Relaxed structures from a DFT study of these cases:
- MoO2Cl2 adsorbed on a full inhibitor layer of butanal (bound by butanal → C4H7O* + ½ H2; 5.6 per nm²) on bare TiN(100)
- the reaction MoO2Cl2 → MoO2Cl* + Cl* at a full inhibitor layer of butanal (bound by butanal → C4H7O* + ½ H2; 5.6 per nm²) on bare TiN(100)
- the reaction [C4H7O]* + MoO2Cl2 → Cl* + [C4H7O]MoO2Cl* at a full inhibitor layer of butanal (bound by butanal → C4H7O* + ½ H2; 5.6 per nm²) on bare TiN(100)
- MoO2Cl2 adsorbed on a full inhibitor layer of butanal (bound by butanal → C4H7O* + ½ H2; 5.6 per nm²), less one molecule per cell, on bare TiN(100)

They can include metastable forms and reference structures, such as a clean host or a free molecule. Learned potentials proposed many of the starting structures, and made any amorphous part.

A slab (C40Cl2H70MoN80O12Ti80), relaxed in r2SCAN+rVV10 with the first 80 atoms held:
285
Lattice="13.3585 0 0 0 13.3585 0 0 0 27.5" pbc="T T F"
N 0 0 6
N 6.679 0 6
Ti 4.676 0.668 6
Ti 11.355 0.668 6
N 2.672 1.336 6
N 9.351 1.336 6
Ti 0.668 2.004 6
Ti 7.347 2.004 6
N 5.343 2.672 6
N 12.023 2.672 6
Ti 3.34 3.34 6
Ti 10.019 3.34 6
N 1.336 4.008 6
N 8.015 4.008 6
Ti 6.011 4.676 6
Ti 12.691 4.676 6
N 4.008 5.343 6
N 10.687 5.343 6
Ti 2.004 6.011 6
Ti 8.683 6.011 6
N 0 6.679 6
N 6.679 6.679 6
Ti 4.676 7.347 6
Ti 11.355 7.347 6
N 2.672 8.015 6
N 9.351 8.015 6
Ti 0.668 8.683 6
Ti 7.347 8.683 6
N 5.343 9.351 6
N 12.023 9.351 6
Ti 3.34 10.019 6
Ti 10.019 10.019 6
N 1.336 10.687 6
N 8.015 10.687 6
Ti 6.011 11.355 6
Ti 12.691 11.355 6
N 4.008 12.023 6
N 10.687 12.023 6
Ti 2.004 12.691 6
Ti 8.683 12.691 6
Ti 0 0 8.112
Ti 6.679 0 8.112
N 4.676 0.668 8.112
N 11.355 0.668 8.112
Ti 2.672 1.336 8.112
Ti 9.351 1.336 8.112
N 0.668 2.004 8.112
N 7.347 2.004 8.112
Ti 5.343 2.672 8.112
Ti 12.023 2.672 8.112
N 3.34 3.34 8.112
N 10.019 3.34 8.112
Ti 1.336 4.008 8.112
Ti 8.015 4.008 8.112
N 6.011 4.676 8.112
N 12.691 4.676 8.112
Ti 4.008 5.343 8.112
Ti 10.687 5.343 8.112
N 2.004 6.011 8.112
N 8.683 6.011 8.112
Ti 0 6.679 8.112
Ti 6.679 6.679 8.112
N 4.676 7.347 8.112
N 11.355 7.347 8.112
Ti 2.672 8.015 8.112
Ti 9.351 8.015 8.112
N 0.668 8.683 8.112
N 7.347 8.683 8.112
Ti 5.343 9.351 8.112
Ti 12.023 9.351 8.112
N 3.34 10.019 8.112
N 10.019 10.019 8.112
Ti 1.336 10.687 8.112
Ti 8.015 10.687 8.112
N 6.011 11.355 8.112
N 12.691 11.355 8.112
Ti 4.008 12.023 8.112
Ti 10.687 12.023 8.112
N 2.004 12.691 8.112
N 8.683 12.691 8.112
Ti 4.67 0.657 10.225
Ti 11.371 0.658 10.219
N 2.676 1.338 10.225
N 9.356 1.333 10.239
Ti 0.667 1.973 10.209
Ti 7.353 2.028 10.211
N 5.339 2.67 10.249
N 12.025 2.679 10.231
Ti 3.34 3.36 10.211
Ti 10.004 3.358 10.211
N 1.33 4.005 10.247
Ti 6.021 4.666 10.233
Ti 12.69 4.718 10.218
Ti 2.002 6.026 10.226
Ti 8.724 6.013 10.223
Ti 4.648 7.371 10.221
Ti 11.359 7.355 10.249
Ti 0.662 8.646 10.239
Ti 7.35 8.715 10.234
Ti 3.366 10.002 10.234
Ti 10.024 9.99 10.229
N 1.34 10.671 10.247
Ti 5.995 11.323 10.223
Ti 12.685 11.357 10.22
N 10.683 12.014 10.235
Ti 2.002 12.689 10.22
Ti 8.678 12.672 10.219
N 6.677 13.356 10.238
N 8.017 4.017 10.264
N 4.011 5.352 10.263
N 10.695 5.352 10.265
N 6.684 6.687 10.261
N 13.356 6.682 10.277
N 2.667 8.015 10.252
N 9.351 8.014 10.276
N 5.346 9.347 10.271
N 12.027 9.349 10.273
N 8.017 10.689 10.27
N 4.007 12.018 10.265
N 0.002 13.349 10.25
Ti 6.67 0.015 12.209
Ti 2.67 1.333 12.209
Ti 12.038 2.65 12.2
Ti 6.678 6.675 12.238
Ti 1.335 10.693 12.214
Ti 10.693 12.047 12.219
N 4.679 0.692 12.318
N 11.354 0.674 12.336
Ti 9.343 1.328 12.293
N 0.661 1.976 12.284
N 7.33 1.986 12.284
Ti 5.329 2.709 12.31
N 3.337 3.332 12.277
N 10.057 3.338 12.25
N 6.038 4.692 12.338
N 12.692 4.662 12.285
N 1.998 5.965 12.261
N 8.675 5.997 12.294
N 4.706 7.334 12.285
N 11.356 7.356 12.316
N 0.665 8.7 12.316
N 7.333 8.684 12.299
N 3.317 10.016 12.314
N 10.024 10.036 12.301
N 6.009 11.376 12.309
N 12.701 11.369 12.301
N 2 12.687 12.303
N 8.687 12.712 12.309
Ti 1.345 3.997 12.351
Ti 8.024 3.998 12.433
Ti 4.012 5.331 12.369
Ti 9.352 8.017 12.526
Ti 8.02 10.707 12.533
Ti 4.01 12.039 12.535
Ti 10.706 5.327 12.573
Ti 13.352 6.673 12.592
Ti 2.68 7.953 12.637
Ti 5.333 9.348 12.598
Ti 12.03 9.373 12.588
Ti 0.004 13.351 12.598
O 8.286 3.575 14.321
O 2.7 7.521 14.308
O 9.145 8.009 14.333
O 3.923 12.262 14.345
O 0.028 0.008 14.418
O 10.71 5.314 14.382
O 0.08 6.694 14.406
O 5.179 9.383 14.392
O 12.002 9.516 14.403
O 8.004 10.852 14.365
O 4.035 5.207 14.471
C 9.183 2.669 14.648
Cl 1.336 3.79 14.687
H 8.025 0.883 14.763
C 9.016 1.319 14.783
H 10.191 3.061 14.825
H 2.485 0.255 14.94
H 6.671 2.025 14.859
C 4.961 4.292 14.855
H 7.593 6.024 14.949
H 3.781 2.557 14.962
C 4.783 2.97 15.028
H 5.942 4.722 15.046
H 2.762 10.102 14.975
H 11.07 0.804 15.082
H 9.97 12.793 15.083
H 6.288 11.542 15.248
C 3.373 13.061 15.264
C 10.085 0.477 15.41
C 8.292 7.941 15.355
C 7.34 11.309 15.427
H 0.061 1.748 15.496
H 10.281 9.631 15.491
C 0.013 0.665 15.59
C 5.894 2.137 15.611
C 10.69 5.761 15.643
C 7.493 6.895 15.598
C 0.552 6.997 15.639
C 4.656 9.553 15.615
C 11.365 9.635 15.57
H 5.508 1.138 15.809
Mo 2.616 6.169 15.824
H 11.152 6.739 15.778
H 0.607 8.066 15.835
C 3.395 9.931 15.839
H 8.313 8.809 16.011
H 0.169 5.07 16.378
H 5.355 9.35 16.419
H 9.634 4.152 16.475
H 5.549 6.884 16.48
C 3.854 13.174 16.506
H 7.12 3.609 16.636
C 7.902 11.442 16.636
C 10.113 5.107 16.658
C 0.562 6.034 16.68
H 8.958 11.203 16.735
C 13.31 0.06 16.78
C 6.596 6.787 16.79
C 11.989 9.716 16.751
H 13.076 9.752 16.76
H 13.271 12.332 16.802
H 4.704 12.547 16.762
C 10.012 0.543 16.934
C 6.537 2.717 16.872
O 3.25 7.242 16.912
H 2.386 1.158 17.245
H 6.669 5.769 17.193
H 1.914 9.414 17.225
C 2.748 10.12 17.165
H 2.285 11.116 17.176
H 8.994 0.376 17.284
H 10.332 1.527 17.285
H 7.22 1.993 17.323
H 12.399 2.68 17.422
Cl 3.048 4.346 17.392
H 10.657 13.147 17.384
C 3.366 0.774 17.533
H 4.02 1.653 17.548
H 0.804 2.698 17.511
H 5.779 2.994 17.607
H 6.753 8.818 17.592
C 6.873 7.781 17.913
H 10.208 9.735 17.921
H 6.158 11.493 17.855
C 7.174 11.897 17.865
H 7.055 12.99 17.871
C 13.26 2.312 17.989
C 9.971 5.645 18.039
C 13.259 0.792 18.082
H 10.482 6.61 18.123
C 11.291 9.674 18.07
H 8.908 5.849 18.217
C 0.322 6.274 18.154
H 12.592 6.255 18.28
H 7.896 7.683 18.283
H 0.502 8.434 18.34
H 4.087 8.957 18.409
C 3.627 9.945 18.391
H 4.421 10.694 18.423
H 11.474 8.693 18.53
H 12.37 0.464 18.635
H 0.741 0.466 18.705
H 0.703 5.395 18.683
H 6.188 7.609 18.745
H 11.529 11.746 18.675
C 0.866 7.525 18.821
H 1.955 7.545 18.814
C 3.34 0.181 18.94
H 13.21 2.748 18.988
H 9.914 3.724 19.039
H 11.512 4.464 19.022
C 11.763 10.748 19.047
H 2.674 12.677 19.004
C 10.448 4.675 19.119
C 7.88 11.469 19.146
H 7.97 10.382 19.199
H 12.846 10.694 19.188
H 8.889 11.889 19.189
H 4.338 13.203 19.235
H 3.037 10.058 19.303
H 3.012 0.926 19.667
H 0.535 7.556 19.861
H 11.291 10.629 20.023
H 7.337 11.807 20.03
H 10.266 5.076 20.118

A slab (C36Cl2H63MoN80O11Ti80), relaxed in r2SCAN+rVV10 with the first 80 atoms held:
273
Lattice="13.3585 0 0 0 13.3585 0 0 0 27.5" pbc="T T F"
N 0 0 6
N 6.679 0 6
Ti 4.676 0.668 6
Ti 11.355 0.668 6
N 2.672 1.336 6
N 9.351 1.336 6
Ti 0.668 2.004 6
Ti 7.347 2.004 6
N 5.343 2.672 6
N 12.023 2.672 6
Ti 3.34 3.34 6
Ti 10.019 3.34 6
N 1.336 4.008 6
N 8.015 4.008 6
Ti 6.011 4.676 6
Ti 12.691 4.676 6
N 4.008 5.343 6
N 10.687 5.343 6
Ti 2.004 6.011 6
Ti 8.683 6.011 6
N 0 6.679 6
N 6.679 6.679 6
Ti 4.676 7.347 6
Ti 11.355 7.347 6
N 2.672 8.015 6
N 9.351 8.015 6
Ti 0.668 8.683 6
Ti 7.347 8.683 6
N 5.343 9.351 6
N 12.023 9.351 6
Ti 3.34 10.019 6
Ti 10.019 10.019 6
N 1.336 10.687 6
N 8.015 10.687 6
Ti 6.011 11.355 6
Ti 12.691 11.355 6
N 4.008 12.023 6
N 10.687 12.023 6
Ti 2.004 12.691 6
Ti 8.683 12.691 6
Ti 0 0 8.112
Ti 6.679 0 8.112
N 4.676 0.668 8.112
N 11.355 0.668 8.112
Ti 2.672 1.336 8.112
Ti 9.351 1.336 8.112
N 0.668 2.004 8.112
N 7.347 2.004 8.112
Ti 5.343 2.672 8.112
Ti 12.023 2.672 8.112
N 3.34 3.34 8.112
N 10.019 3.34 8.112
Ti 1.336 4.008 8.112
Ti 8.015 4.008 8.112
N 6.011 4.676 8.112
N 12.691 4.676 8.112
Ti 4.008 5.343 8.112
Ti 10.687 5.343 8.112
N 2.004 6.011 8.112
N 8.683 6.011 8.112
Ti 0 6.679 8.112
Ti 6.679 6.679 8.112
N 4.676 7.347 8.112
N 11.355 7.347 8.112
Ti 2.672 8.015 8.112
Ti 9.351 8.015 8.112
N 0.668 8.683 8.112
N 7.347 8.683 8.112
Ti 5.343 9.351 8.112
Ti 12.023 9.351 8.112
N 3.34 10.019 8.112
N 10.019 10.019 8.112
Ti 1.336 10.687 8.112
Ti 8.015 10.687 8.112
N 6.011 11.355 8.112
N 12.691 11.355 8.112
Ti 4.008 12.023 8.112
Ti 10.687 12.023 8.112
N 2.004 12.691 8.112
N 8.683 12.691 8.112
Ti 4.67 0.635 10.217
Ti 11.372 0.672 10.223
N 2.676 1.336 10.229
Ti 0.668 1.988 10.218
Ti 7.354 2.009 10.212
N 5.346 2.665 10.248
N 12.024 2.677 10.229
Ti 3.345 3.354 10.213
Ti 10.016 3.364 10.211
N 1.334 4.007 10.242
N 8.015 4.016 10.234
Ti 6.017 4.692 10.219
Ti 12.688 4.684 10.216
Ti 2.026 6.014 10.217
Ti 8.685 6.031 10.241
N 13.357 6.686 10.239
Ti 4.694 7.335 10.24
Ti 11.325 7.359 10.225
Ti 0.646 8.692 10.223
Ti 3.369 10.025 10.224
Ti 10.015 9.993 10.239
N 1.339 10.683 10.235
Ti 6.016 11.325 10.225
Ti 12.684 11.364 10.229
N 10.682 12.02 10.241
Ti 1.989 12.688 10.221
Ti 8.679 12.672 10.223
N 6.681 13.35 10.235
N 0 0 10.261
N 9.359 1.336 10.253
N 4.012 5.343 10.259
N 10.689 5.353 10.259
N 6.684 6.678 10.276
N 2.675 8.021 10.261
N 9.341 8.018 10.28
Ti 7.348 8.676 10.253
N 5.349 9.337 10.284
N 12.018 9.356 10.269
N 8.016 10.679 10.278
N 4.009 12.018 10.259
Ti 6.683 0.002 12.215
Ti 2.666 1.324 12.21
Ti 12.039 2.673 12.214
Ti 0.007 6.686 12.214
Ti 1.324 10.699 12.215
Ti 10.693 12.049 12.223
N 4.68 0.669 12.316
N 11.352 0.682 12.342
Ti 9.338 1.357 12.3
N 0.675 2.008 12.341
N 7.353 1.978 12.292
Ti 5.362 2.652 12.298
N 3.341 3.296 12.265
N 10.053 3.352 12.278
Ti 1.343 4.016 12.305
Ti 8.038 3.993 12.308
N 6.003 4.634 12.286
N 12.715 4.677 12.308
N 1.982 6.032 12.299
N 8.699 6 12.279
N 4.663 7.308 12.315
N 11.363 7.353 12.305
Ti 2.666 8.019 12.328
N 0.67 8.691 12.344
N 7.323 8.671 12.343
N 3.322 10.045 12.278
N 10.022 10.043 12.318
N 6.01 11.357 12.309
N 12.691 11.37 12.319
N 1.999 12.692 12.305
N 8.693 12.716 12.327
Ti 3.987 5.324 12.411
Ti 10.712 5.352 12.536
Ti 5.351 9.338 12.474
Ti 4.009 12.025 12.515
Ti 13.354 0.014 12.574
Ti 6.654 6.605 12.582
Ti 9.326 8.008 12.568
Ti 12.026 9.35 12.556
Ti 8.018 10.716 12.569
O 8.14 3.803 14.317
O 3.641 5.054 14.298
O 10.851 5.409 14.353
O 6.673 6.164 14.402
O 9.142 8.026 14.386
O 4.972 9.253 14.358
O 11.965 9.395 14.391
O 7.941 10.895 14.376
O 3.961 12.196 14.374
O 0.022 13.294 14.403
H 3.252 0.737 14.746
C 2.731 4.202 14.702
C 9.11 2.987 14.77
C 1.39 4.406 14.849
H 0.999 5.42 14.81
H 3.418 7.079 14.763
C 3.741 9.172 14.814
H 3.11 3.201 14.935
H 10.045 3.516 14.946
C 2.958 8.058 14.881
H 8.139 1.097 14.961
C 9.073 1.653 14.981
Cl 5.558 2.651 14.99
H 0.851 7.596 15.031
H 7.245 8.502 14.981
H 3.319 10.132 15.137
H 10.249 10.235 15.147
H 11.206 1.472 15.155
H 0.86 2.354 15.19
H 12.859 3.466 15.159
H 0.013 11.42 15.245
C 3.665 13.187 15.21
C 8.23 8.225 15.348
H 10.362 13.318 15.301
H 11.222 7.124 15.412
C 11.226 9.83 15.417
C 0.537 3.353 15.504
C 11.15 6.04 15.494
H 6.231 11.134 15.476
C 7.301 11.345 15.463
C 0.175 12.479 15.455
C 10.305 1.017 15.582
Mo 6.668 4.734 15.585
C 1.633 8.127 15.592
H 1.291 9.169 15.624
H 8.999 12.133 16.368
C 7.928 11.982 16.458
C 3.83 13.169 16.537
H 11.204 4.322 16.686
C 11.317 5.403 16.658
C 8.437 8.117 16.664
C 11.633 9.775 16.69
C 0.499 12.918 16.675
H 0.636 0.63 16.81
H 3.151 1.799 16.773
O 7.823 4.723 16.786
H 12.602 9.329 16.904
C 0.578 3.459 17.029
Cl 4.926 5.441 16.963
H 2.046 6.511 16.98
C 1.712 7.551 17.004
H 9.415 7.834 17.043
H 4.224 12.266 16.998
C 10.351 1.162 17.102
H 6.374 8.354 17.108
H 0.341 4.472 17.349
C 3.482 0.972 17.408
H 10.399 2.219 17.377
H 1.577 3.222 17.4
H 11.225 0.652 17.513
H 13.22 2.778 17.498
H 0.739 7.588 17.501
H 9.792 10.393 17.541
H 7.189 0.243 17.617
H 9.455 0.752 17.567
H 2.434 8.109 17.605
C 7.335 8.416 17.632
H 5.474 1.778 17.728
H 0.365 11.035 17.658
H 6.222 12.153 17.706
C 7.254 12.508 17.681
H 11.49 7.176 17.8
C 10.85 10.369 17.816
C 0.762 12.035 17.85
H 11.152 11.418 17.943
H 2.626 0.715 18.045
C 11.562 6.096 17.955
H 7.424 9.46 17.964
H 1.848 11.909 17.964
C 4.616 1.45 18.314
H 12.583 5.909 18.311
H 7.215 6.467 18.585
H 9.552 5.765 18.705
H 4.288 2.291 18.927
C 7.32 7.516 18.863
H 4.947 0.652 18.983
C 10.583 5.63 19.032
C 7.958 12.146 18.99
H 8.995 12.49 18.992
H 10.599 8.647 19.122
C 11.024 9.652 19.15
H 12.474 12.684 19.122
H 10.725 4.566 19.24
H 7.972 11.067 19.153
C 0.203 12.594 19.157
H 0.608 0.231 19.357
H 8.244 7.626 19.436
H 12.082 9.559 19.412
H 6.487 7.775 19.52
H 7.451 12.609 19.839
H 10.731 6.175 19.966
H 10.529 10.2 19.953
H 0.46 11.953 20.002

A slab (C36Cl2H63MoN80O11Ti80), relaxed in r2SCAN+rVV10 with the first 80 atoms held:
273
Lattice="13.3585 0 0 0 13.3585 0 0 0 27.5" pbc="T T F"
N 0 0 6
N 6.679 0 6
Ti 4.676 0.668 6
Ti 11.355 0.668 6
N 2.672 1.336 6
N 9.351 1.336 6
Ti 0.668 2.004 6
Ti 7.347 2.004 6
N 5.343 2.672 6
N 12.023 2.672 6
Ti 3.34 3.34 6
Ti 10.019 3.34 6
N 1.336 4.008 6
N 8.015 4.008 6
Ti 6.011 4.676 6
Ti 12.691 4.676 6
N 4.008 5.343 6
N 10.687 5.343 6
Ti 2.004 6.011 6
Ti 8.683 6.011 6
N 0 6.679 6
N 6.679 6.679 6
Ti 4.676 7.347 6
Ti 11.355 7.347 6
N 2.672 8.015 6
N 9.351 8.015 6
Ti 0.668 8.683 6
Ti 7.347 8.683 6
N 5.343 9.351 6
N 12.023 9.351 6
Ti 3.34 10.019 6
Ti 10.019 10.019 6
N 1.336 10.687 6
N 8.015 10.687 6
Ti 6.011 11.355 6
Ti 12.691 11.355 6
N 4.008 12.023 6
N 10.687 12.023 6
Ti 2.004 12.691 6
Ti 8.683 12.691 6
Ti 0 0 8.112
Ti 6.679 0 8.112
N 4.676 0.668 8.112
N 11.355 0.668 8.112
Ti 2.672 1.336 8.112
Ti 9.351 1.336 8.112
N 0.668 2.004 8.112
N 7.347 2.004 8.112
Ti 5.343 2.672 8.112
Ti 12.023 2.672 8.112
N 3.34 3.34 8.112
N 10.019 3.34 8.112
Ti 1.336 4.008 8.112
Ti 8.015 4.008 8.112
N 6.011 4.676 8.112
N 12.691 4.676 8.112
Ti 4.008 5.343 8.112
Ti 10.687 5.343 8.112
N 2.004 6.011 8.112
N 8.683 6.011 8.112
Ti 0 6.679 8.112
Ti 6.679 6.679 8.112
N 4.676 7.347 8.112
N 11.355 7.347 8.112
Ti 2.672 8.015 8.112
Ti 9.351 8.015 8.112
N 0.668 8.683 8.112
N 7.347 8.683 8.112
Ti 5.343 9.351 8.112
Ti 12.023 9.351 8.112
N 3.34 10.019 8.112
N 10.019 10.019 8.112
Ti 1.336 10.687 8.112
Ti 8.015 10.687 8.112
N 6.011 11.355 8.112
N 12.691 11.355 8.112
Ti 4.008 12.023 8.112
Ti 10.687 12.023 8.112
N 2.004 12.691 8.112
N 8.683 12.691 8.112
N 0.004 0.001 10.228
N 6.685 -0.001 10.239
Ti 4.674 0.65 10.212
Ti 11.374 0.676 10.214
N 2.665 1.334 10.232
Ti 0.631 1.991 10.203
Ti 7.345 2.041 10.214
N 5.343 2.664 10.234
Ti 3.369 3.363 10.195
Ti 10.038 3.358 10.221
N 1.328 4.011 10.235
Ti 6.009 4.666 10.234
Ti 12.647 4.663 10.212
Ti 2.029 6.027 10.236
Ti 8.703 5.988 10.227
Ti 4.669 7.345 10.226
Ti 11.336 7.364 10.238
Ti 0.666 8.717 10.218
Ti 7.361 8.711 10.228
Ti 3.347 10.021 10.241
Ti 10.031 10.015 10.235
N 1.342 10.681 10.237
Ti 5.994 11.331 10.216
Ti 1.999 12.653 10.201
Ti 8.688 12.65 10.215
N 9.351 1.334 10.253
N 12.02 2.672 10.264
N 8.02 4.007 10.264
N 4.013 5.347 10.265
N 10.688 5.352 10.27
N 0 6.684 10.254
N 6.687 6.683 10.261
N 2.67 8.021 10.258
N 9.345 8.014 10.275
N 5.343 9.341 10.269
N 12.02 9.351 10.275
N 8.015 10.686 10.269
N 4.009 12.021 10.253
N 10.688 12.025 10.261
Ti 12.684 11.358 10.36
Ti 6.667 0.01 12.208
Ti 2.681 1.336 12.195
Ti 9.349 1.347 12.239
Ti 1.347 4.009 12.208
Ti 0.013 6.684 12.228
N 4.674 0.676 12.31
N 11.343 0.689 12.289
N 0.699 2.024 12.278
N 7.334 1.978 12.315
Ti 5.333 2.678 12.296
N 3.311 3.319 12.254
N 10.032 3.321 12.299
N 6.037 4.674 12.308
N 12.709 4.691 12.308
N 8.673 5.983 12.274
Ti 6.666 6.66 12.274
N 4.684 7.313 12.295
N 11.363 7.361 12.334
Ti 2.689 7.988 12.345
N 0.672 8.662 12.328
N 7.314 8.69 12.279
N 3.349 10.027 12.267
N 10.016 10.017 12.313
N 5.996 11.367 12.296
N 12.694 11.36 12.34
N 2.03 12.719 12.261
N 8.66 12.719 12.299
Ti 3.983 5.325 12.449
N 1.997 6.001 12.385
Ti 10.658 12.041 12.4
Ti 0.016 0.018 12.48
Ti 8.025 3.982 12.513
Ti 9.349 8.014 12.478
Ti 12.023 9.343 12.537
Ti 5.346 9.35 12.491
Ti 1.344 10.679 12.464
Ti 7.989 10.693 12.54
Ti 12.038 2.675 12.562
Ti 10.686 5.349 12.554
Ti 4.003 12.044 12.571
O 8.19 3.793 14.338
O 4.124 4.886 14.335
O 8.98 7.918 14.282
O 7.846 10.806 14.343
O 0.027 13.339 14.332
O 12.381 2.708 14.36
O 10.748 5.434 14.367
O 4.986 9.224 14.351
O 1.314 10.723 14.356
Mo 12.982 11.5 14.4
O 3.919 12.125 14.38
O 12.085 9.514 14.539
H 8.839 1.236 14.653
C 4.961 3.931 14.709
H 3.701 6.937 14.734
H 3.638 2.283 14.784
C 3.106 7.834 14.848
C 3.744 9.037 14.773
Cl 10.57 12.094 14.773
C 4.677 2.608 14.854
H 0.611 3.908 14.881
H 5.98 4.254 14.929
H 7.65 5.739 14.965
C 7.888 7.825 15.026
C 0.082 2.979 15.135
H 3.211 9.941 15.063
H 5.488 0.657 15.171
H 6.681 1.955 15.16
H 1.262 6.81 15.208
C 8.929 3.241 15.303
C 7.224 6.683 15.295
H 10.198 9.243 15.312
H 6.299 11.786 15.263
C 9.26 1.944 15.379
H 12.496 5.202 15.394
H 1.163 8.561 15.414
H 7.538 8.769 15.444
C 7.269 11.314 15.435
C 5.678 1.685 15.492
C 11.451 5.492 15.494
H 2.476 13.093 15.484
C 1.801 7.691 15.586
C 11.242 9.244 15.59
C 3.347 12.438 15.552
H 11.033 0.98 16.003
H 2.549 4.187 15.996
H 5.255 6.15 15.976
H 9.264 3.946 16.06
C 0.47 2.23 16.173
C 6.146 6.667 16.335
H 13.278 1.316 16.369
C 10.108 1.349 16.457
H 5.837 7.695 16.549
C 7.82 11.206 16.65
C 10.964 5.838 16.69
H 8.779 10.702 16.723
H 4.617 11.245 16.69
C 3.788 11.949 16.717
H 9.608 0.453 16.843
H 9.925 6.152 16.769
C 11.64 9.08 16.847
Cl 13.26 11.795 16.777
H 2.408 1.805 16.919
C 5.636 1.759 17.02
C 2.175 3.949 16.993
C 1.609 2.541 17.086
C 2.055 7.517 17.086
H 12.696 9.113 17.093
H 11.035 3.139 17.241
H 1.413 4.689 17.246
H 2.745 6.692 17.272
H 4.664 1.444 17.405
H 5.817 2.784 17.351
H 6.991 4.974 17.408
H 6.403 1.119 17.458
H 2.501 8.427 17.491
C 10.462 2.283 17.599
C 6.635 5.987 17.616
H 1.128 7.316 17.628
H 9.647 8.864 17.557
H 3.009 4.076 17.688
H 6.312 12.289 17.689
H 12.622 5.095 17.794
C 11.808 5.815 17.927
C 7.179 11.664 17.914
H 2.353 12.956 17.916
C 10.652 9.022 17.967
C 3.203 12.28 18.047
H 1.275 2.345 18.113
H 9.568 2.658 18.105
H 7.467 6.543 18.056
H 12.29 6.79 18.065
H 10.466 11.177 18.216
H 11.072 1.752 18.332
H 6.012 9.867 18.261
H 1.947 10.539 18.284
H 5.837 5.919 18.359
H 7.882 12.286 18.482
H 10.853 8.169 18.62
H 3.952 12.815 18.647
C 10.688 10.295 18.819
C 6.75 10.479 18.786
C 2.756 11.038 18.818
H 3.583 10.334 18.939
H 7.603 9.838 19.018
H 10.604 4.47 19.142
C 11.018 5.477 19.189
H 11.684 10.445 19.24
H 10.183 6.169 19.323
H 9.973 10.236 19.643
H 6.311 10.816 19.727
H 2.395 11.305 19.813
H 11.65 5.541 20.076
